Relaxed structures from a DFT study of the gas-phase oxidative addition Co(CO)3 + SiH2Cl2 → CoH(SiHCl2)(CO)3

They can include metastable forms and fragments. Learned potentials proposed many of the starting structures.

A free molecule (3 C, 2 Cl, 1 Co, 2 H, 3 O and 1 Si atoms, doublet), relaxed in ωB97X-D3(BJ):
12
pbc="F F F"
Co -0.046 -0.468 -0.462
C 0.182 -1.682 -1.846
O 0.358 -2.421 -2.688
C 1.009 -1.272 0.861
O 1.667 -1.71 1.674
C -1.703 -0.656 0.313
O -2.717 -0.744 0.814
Cl -1.134 2.756 -0.704
Si 0.239 1.614 0.327
H 1.496 2.387 0.36
Cl -0.312 1.631 2.329
H 0.96 0.565 -0.979

An intermediate (3 C, 2 Cl, 1 Co, 2 H, 3 O and 1 Si atoms, doublet), relaxed in ωB97X-D3(BJ):
12
pbc="F F F"
Co -0.08 0.796 0.267
C 0.54 2.372 -0.456
O 0.962 3.288 -0.977
C 0.926 0.29 1.729
O 1.514 -0.007 2.654
C -1.89 0.593 -0.024
O -3.012 0.478 -0.163
Cl 1.943 -2.278 -0.33
Si 0.068 -1.433 -0.359
H 0.585 0.033 -0.931
H -0.669 -2.167 0.689
Cl -0.887 -1.966 -2.101

The reactants' complex (3 C, 2 Cl, 1 Co, 2 H, 3 O and 1 Si atoms, doublet), relaxed in ωB97X-D3(BJ):
12
pbc="F F F"
Co -0.135 -0.937 -0.315
C 0.653 -0.013 -1.653
O 1.21 0.493 -2.516
C 1.334 -1.191 0.778
O 2.24 -1.332 1.454
C -0.615 -2.65 -0.723
O -0.794 -3.735 -1.028
Cl -1.743 0.165 1.005
Si -0.624 1.885 0.692
H -0.728 2.267 -0.721
H 0.73 1.697 1.228
Cl -1.527 3.349 1.8
